Relaxed structures: AgAt

In AgAt, every Ag atom was replaced by Li, Cu, Au or Hg. Each began in the structure of AgAt, and the atoms and the lattice relaxed within its symmetry.

AgAt (F-43m), relaxed in LDA+SOC (VASP):
{"group": "F-43m", "cell": {"a": 6.56}, "sites": [["Ag", "4a", 0, 0, 0], ["At", "4c", 0.25, 0.25, 0.25]]}

AgAt (F-43m), relaxed in LAK (VASP):
{"group": "F-43m", "cell": {"a": 6.907}, "sites": [["Ag", "4a", 0, 0, 0], ["At", "4c", 0.25, 0.25, 0.25]]}

AgAt (F-43m), relaxed in HISS (our DFT code):
{"group": "F-43m", "cell": {"a": 6.782}, "sites": [["Ag", "4a", 0, 0, 0], ["At", "4c", 0.25, 0.25, 0.25]]}

LiAt (F-43m), relaxed in r2SCAN (our DFT code):
{"group": "F-43m", "cell": {"a": 6.629}, "sites": [["At", "4c", 0.25, 0.25, 0.25], ["Li", "4a", 0, 0, 0]]}

LiAt (F-43m), relaxed in PBEsol (our DFT code):
{"group": "F-43m", "cell": {"a": 6.543}, "sites": [["At", "4c", 0.25, 0.25, 0.25], ["Li", "4a", 0, 0, 0]]}

LiAt (F-43m), relaxed in LAK (VASP):
{"group": "F-43m", "cell": {"a": 6.682}, "sites": [["At", "4c", 0.25, 0.25, 0.25], ["Li", "4a", 0, 0, 0]]}

LiAt (F-43m), relaxed in HISS (our DFT code):
{"group": "F-43m", "cell": {"a": 6.598}, "sites": [["At", "4c", 0.25, 0.25, 0.25], ["Li", "4a", 0, 0, 0]]}

LiAt (F-43m), relaxed in HSE06 (our DFT code):
{"group": "F-43m", "cell": {"a": 6.616}, "sites": [["At", "4c", 0.25, 0.25, 0.25], ["Li", "4a", 0, 0, 0]]}

CuAt (F-43m), relaxed in r2SCAN (our DFT code):
{"group": "F-43m", "cell": {"a": 6.242}, "sites": [["At", "4c", 0.25, 0.25, 0.25], ["Cu", "4a", 0, 0, 0]]}

CuAt (F-43m), relaxed in PBEsol (our DFT code):
{"group": "F-43m", "cell": {"a": 6.158}, "sites": [["At", "4c", 0.25, 0.25, 0.25], ["Cu", "4a", 0, 0, 0]]}

CuAt (F-43m), relaxed in LAK (VASP):
{"group": "F-43m", "cell": {"a": 6.381}, "sites": [["At", "4c", 0.25, 0.25, 0.25], ["Cu", "4a", 0, 0, 0]]}

CuAt (F-43m), relaxed in HISS (our DFT code):
{"group": "F-43m", "cell": {"a": 6.291}, "sites": [["At", "4c", 0.25, 0.25, 0.25], ["Cu", "4a", 0, 0, 0]]}

AuAt (F-43m), relaxed in PBEsol (our DFT code):
{"group": "F-43m", "cell": {"a": 6.563}, "sites": [["At", "4c", 0.25, 0.25, 0.25], ["Au", "4a", 0, 0, 0]]}

AuAt (F-43m), relaxed in LDA+SOC (VASP):
{"group": "F-43m", "cell": {"a": 6.507}, "sites": [["At", "4c", 0.25, 0.25, 0.25], ["Au", "4a", 0, 0, 0]]}

AuAt (F-43m), relaxed in LAK (VASP):
{"group": "F-43m", "cell": {"a": 6.788}, "sites": [["At", "4c", 0.25, 0.25, 0.25], ["Au", "4a", 0, 0, 0]]}

AuAt (F-43m), relaxed in HISS (our DFT code):
{"group": "F-43m", "cell": {"a": 6.639}, "sites": [["At", "4c", 0.25, 0.25, 0.25], ["Au", "4a", 0, 0, 0]]}

AuAt (F-43m), relaxed in HSE06 (our DFT code):
{"group": "F-43m", "cell": {"a": 6.666}, "sites": [["At", "4c", 0.25, 0.25, 0.25], ["Au", "4a", 0, 0, 0]]}

HgAt (F-43m), relaxed in r2SCAN (our DFT code):
{"group": "F-43m", "cell": {"a": 7.339}, "sites": [["At", "4c", 0.25, 0.25, 0.25], ["Hg", "4a", 0, 0, 0]]}

HgAt (F-43m), relaxed in PBEsol (our DFT code):
{"group": "F-43m", "cell": {"a": 7.208}, "sites": [["At", "4c", 0.25, 0.25, 0.25], ["Hg", "4a", 0, 0, 0]]}

HgAt (F-43m), relaxed in LAK (VASP):
{"group": "F-43m", "cell": {"a": 7.474}, "sites": [["At", "4c", 0.25, 0.25, 0.25], ["Hg", "4a", 0, 0, 0]]}

HgAt (F-43m), relaxed in HSE06 (our DFT code):
{"group": "F-43m", "cell": {"a": 7.357}, "sites": [["At", "4c", 0.25, 0.25, 0.25], ["Hg", "4a", 0, 0, 0]]}

HgAt (F-43m), held on the lattice of AgAt, relaxed in r2SCAN (our DFT code):
{"group": "F-43m", "cell": {"a": 6.761}, "sites": [["At", "4c", 0.25, 0.25, 0.25], ["Hg", "4a", 0, 0, 0]]}

HgAt (F-43m), held on the lattice of AgAt, relaxed in PBEsol (our DFT code):
{"group": "F-43m", "cell": {"a": 6.638}, "sites": [["At", "4c", 0.25, 0.25, 0.25], ["Hg", "4a", 0, 0, 0]]}

HgAt (F-43m), held on the lattice of AgAt, relaxed in LAK (VASP):
{"group": "F-43m", "cell": {"a": 6.906}, "sites": [["At", "4c", 0.25, 0.25, 0.25], ["Hg", "4a", 0, 0, 0]]}

HgAt (F-43m), held on the lattice of AgAt, relaxed in HSE06 (our DFT code):
{"group": "F-43m", "cell": {"a": 6.801}, "sites": [["At", "4c", 0.25, 0.25, 0.25], ["Hg", "4a", 0, 0, 0]]}
